Relaxed point defects in Ta3Rb3W13S32 (P-6)

Each is one defect in a periodic cell, named by the atoms that it adds and removes. Nearby atoms may have rearranged, and its site needn't be the most stable one. Unless it was free, the lattice is the bulk crystal's, which may come from another functional.

Rb in place of one Ta atom (Rb7S64Ta5W26, charge -4, atomic moments summing to 1.6 μB), relaxed in r2SCAN+rVV10:
102
Lattice="6.4052 -11.0941 0 -6.4052 -11.0941 0 0 0 -17.0843" pbc="T T T"
Rb -3.21 -11.121 -17.081
S 0.057 -20.387 -15.557
S -3.211 -14.773 -15.563
S -0.056 -9.282 -15.566
S -1.62 -17.532 -15.532
S 1.577 -17.507 -15.511
S 0.055 -14.864 -15.504
S 3.158 -14.833 -15.506
S 1.664 -12.073 -15.509
S 4.713 -12.016 -15.506
S 3.139 -9.27 -15.523
S 1.598 -6.504 -15.528
S -1.595 -6.412 -15.509
S -0.026 -3.811 -15.51
S -5.14 -12.241 -15.394
S -1.272 -12.241 -15.42
S -3.206 -8.883 -15.414
Rb -3.104 -11.098 -13.049
Rb -1.613 -19.376 -12.915
Rb -1.582 -2.838 -12.878
S 0.044 -20.351 -10.107
S 1.601 -17.56 -10.096
S -1.597 -17.518 -10.099
S -3.192 -14.791 -10.101
S 0.001 -14.791 -10.101
S 3.145 -14.832 -10.081
S -4.821 -12.04 -10.105
S -1.559 -12.039 -10.104
S 1.622 -12.007 -10.143
S 4.798 -11.986 -10.102
S -0.013 -9.254 -10.081
S 3.163 -9.257 -10.103
S -3.186 -9.2 -10.108
S -1.567 -6.464 -10.145
S 1.603 -6.481 -10.095
S 0.037 -3.728 -10.099
Ta -1.597 -19.412 -8.542
W 1.612 -19.391 -8.542
W 0.02 -16.619 -8.542
W -4.779 -13.88 -8.542
W -1.59 -13.887 -8.542
W 1.557 -13.795 -8.542
W -6.399 -11.094 -8.542
Ta -3.188 -11.086 -8.542
W 0.057 -11.128 -8.542
W 3.178 -11.101 -8.542
W -1.594 -8.258 -8.542
W 1.586 -8.317 -8.542
W -3.15 -5.626 -8.542
W -0.001 -5.573 -8.542
W 3.19 -5.533 -8.542
Ta -1.605 -2.782 -8.542
S 0.043 -20.351 -6.977
S 1.601 -17.56 -6.988
S -1.597 -17.518 -6.985
S -3.192 -14.791 -6.983
S 0.001 -14.791 -6.984
S 3.145 -14.832 -7.003
S -4.821 -12.04 -6.979
S -1.559 -12.039 -6.98
S 4.798 -11.986 -6.982
S -0.013 -9.254 -7.003
S 3.163 -9.257 -6.981
S -3.186 -9.2 -6.977
S 1.603 -6.481 -6.99
S 0.037 -3.728 -6.985
S 1.622 -12.007 -6.942
S -1.567 -6.465 -6.94
Rb -1.613 -19.375 -4.169
Rb -1.583 -2.837 -4.207
Rb -3.103 -11.095 -4.035
S -5.138 -12.24 -1.688
S -1.273 -12.241 -1.662
S -3.206 -8.885 -1.668
S -1.62 -17.532 -1.552
S 1.577 -17.507 -1.573
S 0.055 -14.864 -1.58
S 3.158 -14.833 -1.578
S 1.664 -12.073 -1.576
S 4.713 -12.016 -1.578
S 3.139 -9.27 -1.561
S 1.598 -6.504 -1.556
S -1.595 -6.413 -1.575
S -0.025 -3.811 -1.574
S 0.058 -20.387 -1.527
S -3.211 -14.773 -1.521
S -0.056 -9.283 -1.518
W 1.603 -19.281 0.001
W 0.024 -16.633 0
W 3.191 -16.638 0
W -1.486 -13.982 0
W 1.606 -13.903 0
Ta 4.77 -13.906 0
W 0.125 -11.176 0
W 6.288 -11.187 0
W 3.171 -11.133 0
W 1.553 -8.34 0
Ta 4.797 -8.34 0
W -1.6 -8.194 0.001
W -0.019 -5.585 0
W 3.172 -5.536 0
W 1.491 -2.875 0

Rb in place of one Ta atom (Rb7S64Ta5W26, charge -1, atomic moments summing to 0.9 μB), loosely relaxed in r2SCAN+rVV10:
102
Lattice="6.4052 -11.0941 0 -6.4052 -11.0941 0 0 0 -17.0843" pbc="T T T"
Rb -3.226 -11.034 -17.054
S 0.091 -20.384 -15.563
S -3.206 -14.775 -15.554
S -0.072 -9.279 -15.569
S -1.613 -17.531 -15.536
S 1.573 -17.459 -15.508
S 0.053 -14.849 -15.511
S 3.159 -14.808 -15.509
S 1.672 -12.06 -15.511
S 4.703 -12.007 -15.508
S 3.145 -9.256 -15.528
S 1.604 -6.501 -15.534
S -1.585 -6.369 -15.515
S -0.02 -3.8 -15.52
S -5.149 -12.245 -15.417
S -1.277 -12.23 -15.445
S -3.2 -8.784 -15.399
Rb -3.094 -11.067 -12.986
Rb -1.619 -19.363 -12.865
Rb -1.57 -2.832 -12.841
S 0.043 -20.35 -10.105
S 1.601 -17.561 -10.1
S -1.599 -17.516 -10.098
S -3.194 -14.79 -10.101
S 0.002 -14.791 -10.104
S 3.163 -14.815 -10.101
S -4.827 -12.043 -10.111
S -1.559 -12.04 -10.103
S 1.601 -12.023 -10.101
S 4.798 -11.979 -10.105
S 3.159 -9.259 -10.104
S -3.189 -9.202 -10.107
S -0.004 -9.243 -10.098
S -1.595 -6.469 -10.099
S 1.604 -6.477 -10.098
S 0.042 -3.73 -10.101
Ta -1.601 -19.411 -8.544
W 1.612 -19.39 -8.544
W 0.022 -16.619 -8.544
W -4.78 -13.879 -8.544
W -1.591 -13.889 -8.544
W 1.578 -13.859 -8.544
W -6.399 -11.093 -8.544
Ta -3.196 -11.091 -8.544
W 0.022 -11.087 -8.544
W 3.181 -11.098 -8.544
W -1.584 -8.306 -8.544
W 1.584 -8.312 -8.544
W -3.204 -5.566 -8.544
W 0.006 -5.568 -8.544
W 3.189 -5.529 -8.544
Ta -1.599 -2.776 -8.544
S 0.043 -20.35 -6.983
S 1.601 -17.561 -6.988
S -1.599 -17.516 -6.99
S -3.194 -14.791 -6.987
S 0.002 -14.791 -6.984
S 3.163 -14.816 -6.988
S -4.827 -12.043 -6.977
S -1.559 -12.04 -6.985
S 1.601 -12.023 -6.987
S 4.798 -11.979 -6.983
S 3.159 -9.259 -6.984
S -3.189 -9.202 -6.981
S -0.003 -9.243 -6.99
S -1.595 -6.469 -6.99
S 1.604 -6.477 -6.99
S 0.041 -3.73 -6.987
Rb -1.615 -19.365 -4.224
Rb -1.572 -2.833 -4.25
Rb -3.095 -11.069 -4.1
S -5.131 -12.233 -1.653
S -3.2 -8.807 -1.672
S -1.615 -17.532 -1.556
S 1.574 -17.464 -1.584
S 0.048 -14.845 -1.58
S 3.159 -14.808 -1.586
S -1.295 -12.219 -1.625
S 1.667 -12.058 -1.581
S 4.708 -12.005 -1.584
S 3.145 -9.255 -1.563
S 1.605 -6.501 -1.559
S -1.586 -6.374 -1.578
S -0.016 -3.795 -1.572
S 0.092 -20.385 -1.523
S -3.205 -14.772 -1.532
S -0.073 -9.28 -1.517
W 1.62 -19.223 0
W 0.017 -16.618 -0.005
W 3.19 -16.605 -0.005
W -1.495 -13.963 0
W 1.607 -13.885 -0.005
Ta 4.77 -13.891 -0.005
W 0.118 -11.189 0
W 6.286 -11.197 0
W 3.172 -11.11 -0.005
W 1.554 -8.334 -0.003
Ta 4.806 -8.333 -0.003
W -1.609 -8.145 0
W 0 -5.572 -0.005
W 3.179 -5.532 -0.003
W 1.507 -2.865 0

Rb in place of one Ta atom (Rb7S64Ta5W26, charge -3, atomic moments summing to 0.8 μB), relaxed in r2SCAN+rVV10:
102
Lattice="6.4052 -11.0941 0 -6.4052 -11.0941 0 0 0 -17.0843" pbc="T T T"
Rb -3.213 -11.117 -17.082
S 0.058 -20.387 -15.556
S -3.211 -14.774 -15.561
S -0.058 -9.283 -15.565
S -1.622 -17.532 -15.533
S 1.574 -17.502 -15.51
S 0.056 -14.867 -15.505
S 3.157 -14.833 -15.506
S 1.666 -12.073 -15.509
S 4.707 -12.016 -15.508
S 3.137 -9.269 -15.524
S 1.598 -6.506 -15.528
S -1.595 -6.409 -15.509
S -0.027 -3.816 -15.512
S -5.149 -12.246 -15.407
S -1.269 -12.244 -15.433
S -3.207 -8.875 -15.424
Rb -3.107 -11.099 -13.063
Rb -1.617 -19.373 -12.919
Rb -1.567 -2.831 -12.89
S 0.045 -20.351 -10.105
S 1.604 -17.562 -10.097
S -1.595 -17.518 -10.098
S -3.191 -14.791 -10.099
S 0.004 -14.791 -10.102
S 3.162 -14.821 -10.094
S -4.821 -12.042 -10.108
S -1.559 -12.041 -10.103
S 1.611 -12.019 -10.111
S 4.801 -11.983 -10.103
S 3.164 -9.258 -10.103
S -3.186 -9.203 -10.107
S -0.004 -9.249 -10.091
S -1.583 -6.468 -10.111
S 1.605 -6.479 -10.096
S 0.041 -3.729 -10.1
Ta -1.597 -19.411 -8.542
W 0.024 -16.618 -8.542
W -4.779 -13.878 -8.542
W -1.587 -13.888 -8.542
W 1.574 -13.84 -8.542
W -6.396 -11.096 -8.542
Ta -3.191 -11.09 -8.542
W 0.034 -11.105 -8.542
W 3.184 -11.098 -8.542
W -4.79 -8.298 -8.542
W -1.586 -8.291 -8.542
W 1.589 -8.315 -8.542
W -3.184 -5.587 -8.542
W 0.006 -5.569 -8.542
W 3.191 -5.535 -8.542
Ta -1.598 -2.778 -8.542
S 0.045 -20.351 -6.98
S 1.604 -17.562 -6.987
S -1.595 -17.518 -6.986
S -3.191 -14.792 -6.985
S 0.004 -14.791 -6.982
S 3.162 -14.821 -6.99
S -4.821 -12.042 -6.976
S -1.559 -12.041 -6.981
S 1.611 -12.019 -6.973
S 4.8 -11.983 -6.981
S 3.164 -9.258 -6.981
S -3.186 -9.203 -6.977
S -0.004 -9.249 -6.994
S -1.583 -6.468 -6.973
S 1.605 -6.479 -6.988
S 0.041 -3.729 -6.984
Rb -1.616 -19.373 -4.165
Rb -1.568 -2.83 -4.194
Rb -3.106 -11.096 -4.021
S -5.147 -12.245 -1.675
S -3.207 -8.877 -1.658
S -1.622 -17.532 -1.551
S 1.574 -17.503 -1.573
S 0.055 -14.867 -1.579
S 3.157 -14.833 -1.579
S -1.27 -12.243 -1.65
S 1.665 -12.073 -1.575
S 4.708 -12.016 -1.576
S 3.137 -9.269 -1.56
S 1.598 -6.506 -1.556
S -1.595 -6.409 -1.575
S -0.026 -3.816 -1.572
S 0.059 -20.387 -1.527
S -3.211 -14.774 -1.523
S -0.059 -9.283 -1.519
W 1.603 -19.276 0.001
W 0.022 -16.634 0
W 3.189 -16.636 0
W -1.485 -13.984 0
W 1.606 -13.904 0
Ta 4.768 -13.907 0
W 0.125 -11.178 0
W 6.283 -11.187 0
W 3.169 -11.131 0
W 1.551 -8.341 0
Ta 4.796 -8.34 0
W -1.602 -8.19 0
W -0.018 -5.588 0
W 3.171 -5.536 0
W 1.49 -2.878 0

Rb in place of one Ta atom (Rb7S64Ta5W26, charge +1, atomic moments summing to 0.9 μB), relaxed in r2SCAN+rVV10:
102
Lattice="6.4052 -11.0941 0 -6.4052 -11.0941 0 0 0 -17.0843" pbc="T T T"
Rb -3.257 -11.026 -17.008
S 0.132 -20.401 -15.571
S -3.202 -14.764 -15.555
S -0.076 -9.277 -15.569
S -1.61 -17.539 -15.535
S 1.571 -17.438 -15.502
S 0.054 -14.85 -15.513
S 3.157 -14.805 -15.513
S 1.675 -12.057 -15.515
S 4.686 -12.015 -15.506
S 3.157 -9.251 -15.53
S 1.615 -6.503 -15.535
S -1.578 -6.353 -15.517
S -0.029 -3.811 -15.521
S -5.193 -12.273 -15.411
S -1.265 -12.228 -15.447
S -3.19 -8.74 -15.398
Rb -3.075 -11.067 -12.877
Rb -1.624 -19.357 -12.79
Rb -1.594 -2.859 -12.77
S 0.044 -20.352 -10.103
S 1.598 -17.563 -10.101
S -1.6 -17.513 -10.093
S -3.194 -14.79 -10.101
S 0.001 -14.793 -10.104
S 3.158 -14.82 -10.095
S -4.828 -12.046 -10.109
S -1.555 -12.044 -10.097
S 1.601 -12.025 -10.101
S 4.796 -11.978 -10.104
S 3.155 -9.261 -10.1
S -3.188 -9.199 -10.102
S -0.006 -9.245 -10.098
S -1.595 -6.467 -10.099
S 1.606 -6.48 -10.098
S 0.043 -3.735 -10.096
Ta -1.6 -19.412 -8.544
W 1.612 -19.39 -8.544
W 0.023 -16.618 -8.544
W -4.781 -13.883 -8.544
W -1.59 -13.893 -8.543
W 1.574 -13.86 -8.544
W -6.398 -11.096 -8.544
Ta -3.198 -11.092 -8.544
W 0.026 -11.088 -8.543
W 3.177 -11.1 -8.544
W -1.582 -8.301 -8.544
W 1.578 -8.315 -8.544
W -3.209 -5.571 -8.544
W 0.011 -5.574 -8.544
W 3.186 -5.526 -8.544
Ta -1.6 -2.773 -8.544
S 0.045 -20.353 -6.986
S 1.599 -17.563 -6.987
S -1.6 -17.513 -6.994
S -3.194 -14.79 -6.987
S 0.001 -14.793 -6.983
S 3.158 -14.82 -6.994
S -4.828 -12.046 -6.979
S -1.555 -12.044 -6.99
S 1.601 -12.025 -6.986
S 4.796 -11.978 -6.985
S 3.155 -9.261 -6.988
S -3.189 -9.199 -6.985
S -0.006 -9.245 -6.989
S -1.595 -6.467 -6.989
S 1.605 -6.48 -6.99
S 0.043 -3.735 -6.992
Rb -1.617 -19.362 -4.301
Rb -1.595 -2.857 -4.324
Rb -3.078 -11.066 -4.205
S -3.191 -8.792 -1.655
S -1.613 -17.54 -1.563
S 1.574 -17.449 -1.597
S 0.046 -14.843 -1.586
S 3.157 -14.805 -1.592
S -5.15 -12.245 -1.64
S -1.308 -12.202 -1.607
S 1.665 -12.054 -1.584
S 4.697 -12.011 -1.592
S 3.157 -9.248 -1.567
S 1.618 -6.504 -1.564
S -1.582 -6.365 -1.583
S -0.02 -3.801 -1.579
S 0.132 -20.401 -1.515
S -3.203 -14.759 -1.53
S -0.078 -9.278 -1.518
Ta -1.591 -19.427 -0.005
W 1.639 -19.19 0
W 0.017 -16.622 -0.01
W 3.188 -16.599 -0.009
W -1.482 -13.955 0
W 1.605 -13.883 -0.009
Ta 4.766 -13.893 -0.009
W 0.122 -11.19 -0.001
W 6.268 -11.218 0
W 3.173 -11.104 -0.009
W 1.561 -8.334 -0.005
W -1.601 -8.122 0
W 0.012 -5.579 -0.011
W 3.186 -5.532 -0.005
W 1.489 -2.875 0.002

Rb in place of one W atom (Rb7S64Ta6W25, charge +1), relaxed in r2SCAN+rVV10:
102
Lattice="6.4052 -11.0941 0 -6.4052 -11.0941 0 0 0 -17.0843" pbc="T T T"
W 0.03 -16.585 -17.071
W -1.564 -13.955 -17.071
W 1.517 -13.894 -17.071
W -0.011 -11.101 -17.07
W -1.601 -8.328 -17.077
W 1.583 -8.34 -17.076
W -3.196 -5.569 -17.069
W 0.003 -5.579 -17.076
W 3.185 -5.574 -17.069
S 3.199 -9.331 -15.57
S -3.267 -9.234 -15.571
S 0.05 -3.684 -15.569
S -1.605 -17.474 -15.502
S 1.629 -17.466 -15.49
S -3.124 -14.9 -15.49
S 3.1 -14.864 -15.499
S -0.006 -14.811 -15.476
S -1.516 -12.097 -15.502
S 1.478 -12.069 -15.492
S -0.018 -9.244 -15.516
S -1.583 -6.492 -15.515
S 1.584 -6.513 -15.514
S 0.068 -19.996 -15.42
S -4.54 -12.277 -15.43
S 4.456 -12.153 -15.432
Rb -3.078 -11.033 -12.759
Rb 4.671 -8.254 -12.757
Rb -1.601 -2.931 -12.759
S 0.041 -20.355 -10.106
S 1.602 -17.566 -10.103
S -1.597 -17.515 -10.094
S -3.191 -14.794 -10.103
S 0.005 -14.797 -10.107
S 3.16 -14.824 -10.094
S -4.828 -12.047 -10.105
S -1.548 -12.049 -10.095
S 1.606 -12.029 -10.104
S 4.802 -11.987 -10.105
S 3.154 -9.27 -10.096
S -3.189 -9.194 -10.097
S -0.002 -9.247 -10.101
S -1.591 -6.47 -10.101
S 1.608 -6.482 -10.1
S 0.05 -3.737 -10.097
W 1.606 -19.39 -8.544
W 0.028 -16.621 -8.546
W -4.773 -13.883 -8.544
W -1.587 -13.9 -8.546
W 1.576 -13.863 -8.546
W -6.4 -11.096 -8.541
Ta -3.193 -11.093 -8.544
W 0.032 -11.089 -8.546
W 3.184 -11.111 -8.544
W -1.577 -8.304 -8.545
W 1.581 -8.316 -8.545
Ta 4.804 -8.322 -8.544
W -3.204 -5.576 -8.545
W 0.012 -5.575 -8.545
W 3.189 -5.531 -8.546
Ta -1.595 -2.782 -8.544
S 0.04 -20.353 -6.979
S 1.602 -17.565 -6.987
S -1.596 -17.514 -6.997
S -3.19 -14.795 -6.987
S 0.005 -14.797 -6.984
S 3.158 -14.824 -6.997
S -1.546 -12.05 -6.997
S -4.825 -12.047 -6.98
S 1.605 -12.03 -6.986
S 4.801 -11.989 -6.979
S 3.153 -9.27 -6.993
S -3.188 -9.193 -6.993
S -0.003 -9.247 -6.989
S -1.591 -6.47 -6.99
S 1.609 -6.482 -6.99
S 0.051 -3.738 -6.993
Rb -3.03 -11.013 -4.332
Rb 4.634 -8.225 -4.334
Rb -1.604 -2.983 -4.331
S 0.072 -19.9 -1.72
S -4.46 -12.325 -1.711
S 4.373 -12.197 -1.709
S -1.608 -17.459 -1.56
S 1.635 -17.447 -1.57
S -3.112 -14.913 -1.571
S 3.089 -14.874 -1.562
S -0.006 -14.811 -1.579
S -1.499 -12.103 -1.561
S 1.459 -12.074 -1.569
S 3.196 -9.33 -1.511
S -3.266 -9.231 -1.512
S -0.018 -9.249 -1.548
S -1.587 -6.488 -1.548
S 1.589 -6.51 -1.549
S 0.051 -3.687 -1.511
Rb -0.005 -0.009 -0.144
Ta -1.567 -19.281 0.001
W 1.586 -19.205 0
W -4.61 -13.991 0.001
Ta 4.649 -13.934 0.001
Ta -3.096 -11.218 -0.002
W 3.006 -11.231 -0.001

Rb in place of one W atom (Rb7S64Ta6W25, charge -1, atomic moments summing to 1.6 μB), relaxed in r2SCAN+rVV10:
102
Lattice="6.4052 -11.0941 0 -6.4052 -11.0941 0 0 0 -17.0843" pbc="T T T"
W 0.028 -16.589 -17.078
W -1.566 -13.952 -17.078
W 1.518 -13.891 -17.078
W -0.001 -11.111 -17.077
W -1.6 -8.317 -17.081
W 1.576 -8.34 -17.081
W -3.207 -5.569 -17.077
W 0.007 -5.577 -17.081
W 3.191 -5.563 -17.077
S 3.181 -9.31 -15.566
S -3.242 -9.223 -15.567
S 0.046 -3.702 -15.568
S -1.608 -17.47 -15.514
S 1.623 -17.479 -15.499
S -3.133 -14.889 -15.497
S 3.095 -14.869 -15.512
S -0.007 -14.811 -15.485
S -1.508 -12.096 -15.515
S 1.49 -12.067 -15.497
S -0.022 -9.249 -15.522
S -1.586 -6.482 -15.521
S 1.59 -6.51 -15.522
S 0.054 -19.997 -15.407
S -4.529 -12.264 -15.415
S 4.456 -12.166 -15.416
Rb -3.054 -11.024 -12.853
Rb 4.665 -8.25 -12.85
Rb -1.605 -2.957 -12.853
S 0.039 -20.355 -10.107
S 1.602 -17.567 -10.101
S -1.597 -17.52 -10.097
S -3.192 -14.795 -10.102
S 0.005 -14.797 -10.106
S 3.163 -14.822 -10.097
S -4.826 -12.046 -10.107
S -1.551 -12.048 -10.098
S 1.606 -12.029 -10.102
S 4.802 -11.99 -10.107
S 3.158 -9.269 -10.1
S -3.189 -9.199 -10.1
S -0.001 -9.248 -10.1
S -1.591 -6.471 -10.099
S 1.608 -6.482 -10.099
S 0.047 -3.735 -10.1
W 1.607 -19.393 -8.544
W 0.025 -16.623 -8.545
W -4.776 -13.883 -8.544
W -1.587 -13.898 -8.545
W 1.579 -13.864 -8.545
W -6.4 -11.097 -8.542
Ta -3.193 -11.095 -8.544
W 0.029 -11.091 -8.545
W 3.186 -11.11 -8.544
W -1.579 -8.307 -8.544
W 1.584 -8.317 -8.544
Ta 4.805 -8.323 -8.544
W -3.203 -5.573 -8.544
W 0.011 -5.572 -8.544
W 3.191 -5.533 -8.545
Ta -1.595 -2.782 -8.544
S 0.038 -20.354 -6.978
S 1.602 -17.566 -6.987
S -1.596 -17.519 -6.992
S -3.191 -14.795 -6.987
S 0.005 -14.797 -6.983
S 3.163 -14.823 -6.992
S -4.824 -12.046 -6.978
S -1.551 -12.048 -6.992
S 1.605 -12.029 -6.986
S 4.801 -11.991 -6.978
S 3.158 -9.269 -6.989
S -3.189 -9.199 -6.988
S -0.001 -9.248 -6.989
S -1.591 -6.471 -6.989
S 1.608 -6.482 -6.99
S 0.047 -3.735 -6.988
Rb -3.023 -11.01 -4.236
Rb 4.639 -8.232 -4.239
Rb -1.608 -2.991 -4.235
S 0.056 -19.951 -1.707
S -4.491 -12.288 -1.699
S 4.416 -12.186 -1.698
S -1.609 -17.462 -1.56
S 1.626 -17.47 -1.575
S -3.126 -14.896 -1.576
S 3.088 -14.874 -1.561
S -0.007 -14.811 -1.584
S -1.5 -12.1 -1.559
S 1.481 -12.07 -1.576
S -0.022 -9.251 -1.553
S -1.588 -6.48 -1.554
S 1.592 -6.508 -1.553
S 3.179 -9.309 -1.518
S -3.24 -9.222 -1.517
S 0.046 -3.705 -1.516
Rb 6.398 -11.105 -0.065
Ta -1.582 -19.301 -0.001
W 1.597 -19.232 -0.001
W -4.633 -13.984 -0.001
Ta 4.667 -13.931 -0.001
Ta -3.107 -11.195 -0.001
W 3.018 -11.207 -0.001

Rb in place of one W atom (Rb7S64Ta6W25, charge -3), relaxed in r2SCAN+rVV10:
102
Lattice="6.4052 -11.0941 0 -6.4052 -11.0941 0 0 0 -17.0843" pbc="T T T"
W 3.186 -16.66 -17.079
W 0.028 -16.597 -17.079
W -1.568 -13.952 -17.079
W 1.519 -13.887 -17.079
W 0.008 -11.123 -17.079
W -1.604 -8.309 -17.082
W 1.574 -8.34 -17.082
W 0.011 -5.568 -17.081
W 3.203 -5.554 -17.079
S 3.165 -9.299 -15.561
S -3.228 -9.213 -15.565
S 0.046 -3.701 -15.567
S -1.607 -17.476 -15.519
S 1.619 -17.492 -15.5
S -3.129 -14.887 -15.492
S 3.088 -14.871 -15.513
S -0.007 -14.815 -15.49
S -1.503 -12.095 -15.519
S 1.498 -12.066 -15.491
S -0.026 -9.249 -15.522
S -1.586 -6.472 -15.523
S 1.594 -6.505 -15.525
S 0.047 -20.027 -15.421
S -4.519 -12.259 -15.411
S 4.457 -12.164 -15.412
Rb -3.039 -11.014 -12.904
Rb 4.668 -8.255 -12.908
Rb -1.617 -2.964 -12.903
S 0.037 -20.354 -10.109
S 1.6 -17.565 -10.1
S -1.598 -17.52 -10.099
S -3.193 -14.795 -10.103
S 0.002 -14.796 -10.105
S 3.157 -14.827 -10.092
S -4.824 -12.043 -10.107
S -1.555 -12.047 -10.099
S 1.613 -12.023 -10.117
S 4.8 -11.991 -10.107
S -0.007 -9.253 -10.093
S 3.16 -9.265 -10.101
S -3.19 -9.198 -10.101
S -1.583 -6.468 -10.116
S 1.604 -6.483 -10.098
S 0.042 -3.731 -10.101
W 1.605 -19.394 -8.543
W 0.023 -16.622 -8.544
W -4.777 -13.881 -8.543
W -1.589 -13.897 -8.544
W 1.57 -13.84 -8.544
W -6.401 -11.097 -8.543
Ta -3.192 -11.091 -8.544
W 0.041 -11.11 -8.545
W 3.184 -11.108 -8.544
W -1.585 -8.287 -8.544
W 1.585 -8.32 -8.544
Ta 4.805 -8.321 -8.544
W -3.186 -5.594 -8.544
W 0.006 -5.572 -8.544
W 3.19 -5.535 -8.544
Ta -1.598 -2.783 -8.544
S 0.037 -20.353 -6.977
S 1.6 -17.565 -6.988
S -1.597 -17.519 -6.99
S -3.193 -14.795 -6.984
S 0.002 -14.796 -6.983
S 3.156 -14.827 -6.997
S -4.823 -12.043 -6.979
S -1.555 -12.047 -6.99
S 1.613 -12.023 -6.971
S 4.8 -11.992 -6.979
S -0.007 -9.253 -6.995
S 3.159 -9.265 -6.987
S -3.189 -9.198 -6.986
S -1.583 -6.468 -6.972
S 1.604 -6.483 -6.99
S 0.042 -3.732 -6.987
Rb -3.014 -11.002 -4.184
Rb 4.643 -8.236 -4.181
Rb -1.618 -2.995 -4.184
S 0.049 -19.992 -1.689
S -4.489 -12.278 -1.699
S 4.426 -12.18 -1.696
S -1.608 -17.47 -1.558
S 1.622 -17.484 -1.576
S -3.124 -14.892 -1.584
S 3.084 -14.875 -1.563
S -0.007 -14.815 -1.583
S -1.496 -12.097 -1.558
S 1.49 -12.068 -1.584
S -0.026 -9.251 -1.554
S -1.588 -6.47 -1.553
S 1.595 -6.504 -1.552
S 3.162 -9.297 -1.524
S -3.225 -9.211 -1.52
S 0.046 -3.703 -1.515
Rb -0.002 -0.043 -0.05
Ta -1.601 -19.322 -0.002
W 1.606 -19.249 -0.002
W -4.631 -13.989 -0.001
Ta 4.669 -13.934 -0.001
Ta -3.102 -11.175 -0.002
W 3.013 -11.187 -0.002

Rb in place of one W atom (Rb7S64Ta6W25, charge -5, atomic moments summing to 1.5 μB), loosely relaxed in r2SCAN+rVV10:
102
Lattice="6.4052 -11.0941 0 -6.4052 -11.0941 0 0 0 -17.0843" pbc="T T T"
S 3.162 -9.272 -15.558
S -3.23 -9.213 -15.568
S 0.036 -3.678 -15.569
S -1.6 -17.47 -15.523
S 1.62 -17.479 -15.496
S -3.125 -14.869 -15.495
S 3.096 -14.853 -15.521
S 0 -14.798 -15.496
S -1.501 -12.078 -15.52
S 1.509 -12.047 -15.493
S -0.025 -9.233 -15.521
S -1.586 -6.46 -15.525
S 1.596 -6.484 -15.53
S 0.051 -20.012 -15.39
S -4.505 -12.256 -15.365
S 4.465 -12.145 -15.381
Rb -3.045 -10.995 -12.854
Rb 4.667 -8.258 -12.87
Rb -1.665 -2.962 -12.845
S 1.642 -12.001 -10.195
S -1.548 -6.445 -10.212
S 0.039 -20.346 -10.113
S -1.605 -17.517 -10.098
S 1.598 -17.547 -10.094
S -3.193 -14.789 -10.105
S 0.001 -14.791 -10.101
S 3.125 -14.847 -10.059
S -4.82 -12.032 -10.101
S -1.555 -12.039 -10.099
S 4.798 -11.992 -10.104
S -0.037 -9.264 -10.062
S 3.153 -9.262 -10.098
S -3.187 -9.182 -10.1
S 1.597 -6.484 -10.094
S 0.037 -3.726 -10.096
W 0.001 -22.181 -8.543
Ta -1.6 -19.413 -8.543
W 1.601 -19.381 -8.543
W 0.008 -16.616 -8.543
W -4.774 -13.878 -8.543
W -1.591 -13.89 -8.543
Ta 4.795 -13.879 -8.543
W 1.538 -13.741 -8.543
W 0.104 -11.174 -8.543
Ta -3.182 -11.077 -8.543
W 3.168 -11.116 -8.543
W 1.576 -8.321 -8.543
W -1.607 -8.177 -8.543
W -3.097 -5.675 -8.543
W -0.021 -5.582 -8.543
W 3.184 -5.528 -8.543
S 0.039 -20.345 -6.973
S -1.605 -17.517 -6.988
S 1.598 -17.547 -6.992
S -3.192 -14.789 -6.981
S 0.001 -14.791 -6.986
S 3.124 -14.847 -7.028
S -4.82 -12.032 -6.985
S -1.554 -12.039 -6.988
S 4.798 -11.993 -6.982
S -0.037 -9.264 -7.024
S 3.153 -9.262 -6.989
S -3.186 -9.181 -6.986
S 1.597 -6.484 -6.993
S 0.037 -3.726 -6.99
S 1.642 -12.001 -6.892
S -1.548 -6.445 -6.875
Rb -3.038 -10.991 -4.233
Rb 4.658 -8.252 -4.217
Rb -1.665 -2.971 -4.242
S 0.051 -20 -1.706
S -4.495 -12.263 -1.729
S 4.455 -12.151 -1.713
S -1.601 -17.468 -1.561
S 1.621 -17.476 -1.587
S -3.123 -14.871 -1.588
S 3.095 -14.854 -1.562
S 0 -14.798 -1.586
S -1.499 -12.079 -1.563
S 1.506 -12.048 -1.59
S -0.025 -9.234 -1.563
S -1.587 -6.459 -1.558
S 1.596 -6.483 -1.554
S 3.161 -9.271 -1.528
S -3.229 -9.213 -1.518
S 0.037 -3.679 -1.517
Ta -1.607 -19.321 -0.001
W 1.6 -19.231 -0.001
W 3.185 -16.651 0.001
W -3.193 -16.633 0.001
W 0.034 -16.585 0.001
W -4.628 -13.971 -0.001
W -1.564 -13.933 0.001
W 1.526 -13.865 0.001
Ta 4.668 -13.893 -0.001
Ta -3.105 -11.171 -0.002
W 3.019 -11.156 -0.001
Rb -6.382 -11.127 -0.017
W 0.013 -11.102 0.001
W -1.602 -8.299 0
W 1.571 -8.323 0
W 0.009 -5.55 0
